Relaxed crystal structures

Ge3Te2Se (P3m1), relaxed in r2SCANh:
{"group": "P3m1", "cell": {"a": 4.083, "c": 11.128}, "sites": [["Se", "1a", 0, 0, 0], ["Ge", "1b", "1/3", "2/3", 0.1102], ["Te", "1c", "2/3", "1/3", 0.3194], ["Ge", "1a", 0, 0, 0.4517], ["Te", "1b", "1/3", "2/3", 0.6662], ["Ge", "1c", "2/3", "1/3", 0.7988]]}

Pb3Te2Se (P-3m1), relaxed in r2SCAN+rVV10:
{"group": "P-3m1", "cell": {"a": 4.507, "c": 11.023}, "sites": [["Se", "1a", 0, 0, 0], ["Pb", "2d", "1/3", "2/3", 0.1522], ["Te", "2d", "1/3", "2/3", 0.6736], ["Pb", "1b", 0, 0, 0.5]]}

Ge3Te2Se (Cm), relaxed in r2SCAN+rVV10:
{"group": "Cm", "cell": {"a": 7.514, "b": 4.097, "c": 10.029, "beta": 92.15}, "sites": [["Se", "2a", 0, 0, 0], ["Te", "2a", 0.6775, 0, 0.3246], ["Te", "2a", 0.3451, 0, 0.671], ["Ge", "2a", 0.3859, 0, 0.1427], ["Ge", "2a", 0.0531, 0, 0.4887], ["Ge", "2a", 0.7231, 0, 0.8357]]}

Sn3Te2Se (P3m1), relaxed in r2SCAN+rVV10:
{"group": "P3m1", "cell": {"a": 4.393, "c": 10.821}, "sites": [["Se", "1a", 0, 0, 0], ["Sn", "1b", "1/3", "2/3", 0.1369], ["Te", "1c", "2/3", "1/3", 0.3233], ["Sn", "1a", 0, 0, 0.4845], ["Te", "1b", "1/3", "2/3", 0.6713], ["Sn", "1c", "2/3", "1/3", 0.8326]]}

GeTe (R-3m), relaxed in r2SCAN+rVV10:
{"group": "R-3m", "cell": {"a": 4.016, "c": 24.468}, "sites": [["Te", "6c", 0, 0, 0.0977], ["Ge", "6c", 0, 0, 0.3707]]}

Sn3SeS2 (Pnma), relaxed in r2SCAN+rVV10:
{"group": "Pnma", "cell": {"a": 11.326, "b": 12.043, "c": 4.486}, "sites": [["Sn", "4c", 0.117, 0.25, 0.1387], ["Sn", "8d", 0.1199, 0.5779, 0.1155], ["Se", "4c", 0.8568, 0.25, 0.4807], ["S", "8d", 0.8483, 0.583, 0.4891]]}

Sn3SeS2 (Pnma), relaxed in r2SCAN+rVV10:
{"group": "Pnma", "cell": {"a": 11.279, "b": 4.007, "c": 13.534}, "sites": [["Sn", "4c", 0.1214, 0.25, 0.0446], ["Sn", "4c", 0.1146, 0.25, 0.3797], ["Sn", "4c", 0.1182, 0.25, 0.7032], ["Se", "4c", 0.8555, 0.25, 0.1601], ["S", "4c", 0.8528, 0.25, 0.4944], ["S", "4c", 0.8463, 0.25, 0.8302]]}

Ge3Te2Se (Pnma), relaxed in r2SCAN+rVV10:
{"group": "Pnma", "cell": {"a": 11.598, "b": 4.031, "c": 13.795}, "sites": [["Ge", "4c", 0.1207, 0.25, 0.0307], ["Ge", "4c", 0.1313, 0.25, 0.3645], ["Ge", "4c", 0.1376, 0.25, 0.7096], ["Se", "4c", 0.8451, 0.25, 0.171], ["Te", "4c", 0.8543, 0.25, 0.4995], ["Te", "4c", 0.8706, 0.25, 0.8335]]}

Fe2Te3Se (Pm), relaxed in r2SCAN+rVV10:
{"group": "Pm", "cell": {"a": 5.117, "b": 3.8, "c": 6.109, "beta": 91.05}, "sites": [["Fe", "1a", 0.005, 0, 0.012], ["Fe", "1b", 0.493, 0.5, 0.5022], ["Se", "1a", 0.2203, 0, 0.3694], ["Te", "1a", 0.779, 0, 0.6391], ["Te", "1b", 0.278, 0.5, 0.8704], ["Te", "1b", 0.726, 0.5, 0.1461]]}

Sn3Te2Se (Pnma), relaxed in r2SCAN+rVV10:
{"group": "Pnma", "cell": {"a": 12.024, "b": 4.315, "c": 14.166}, "sites": [["Sn", "4c", 0.1137, 0.25, 0.0299], ["Sn", "4c", 0.1243, 0.25, 0.3634], ["Sn", "4c", 0.1193, 0.25, 0.7128], ["Se", "4c", 0.8502, 0.25, 0.1632], ["Te", "4c", 0.8555, 0.25, 0.4943], ["Te", "4c", 0.8653, 0.25, 0.8279]]}

Sn3Te2Se (Pnma), relaxed in r2SCAN:
{"group": "Pnma", "cell": {"a": 12.168, "b": 4.314, "c": 14.625}, "sites": [["Sn", "4c", 0.1142, 0.25, 0.0345], ["Sn", "4c", 0.1256, 0.25, 0.3669], ["Sn", "4c", 0.1228, 0.25, 0.7154], ["Se", "4c", 0.848, 0.25, 0.1647], ["Te", "4c", 0.8532, 0.25, 0.4956], ["Te", "4c", 0.865, 0.25, 0.8281]]}

Sn3Te2Se (Pnma), relaxed in r2SCAN+rVV10:
{"group": "Pnma", "cell": {"a": 12.066, "b": 12.971, "c": 4.7}, "sites": [["Sn", "4c", 0.1208, 0.25, 0.08], ["Sn", "8d", 0.1191, 0.5942, 0.1105], ["Se", "4c", 0.8472, 0.25, 0.4933], ["Te", "8d", 0.8606, 0.5821, 0.4879]]}

Sn3Te2Se (Cm), relaxed in r2SCAN+rVV10:
{"group": "Cm", "cell": {"a": 7.705, "b": 4.392, "c": 10.724, "beta": 90.41}, "sites": [["Se", "2a", 0, 0, 0], ["Te", "2a", 0.6715, 0, 0.3256], ["Te", "2a", 0.3381, 0, 0.6731], ["Sn", "2a", 0.36, 0, 0.1487], ["Sn", "2a", 0.0246, 0, 0.4965], ["Sn", "2a", 0.6941, 0, 0.8444]]}
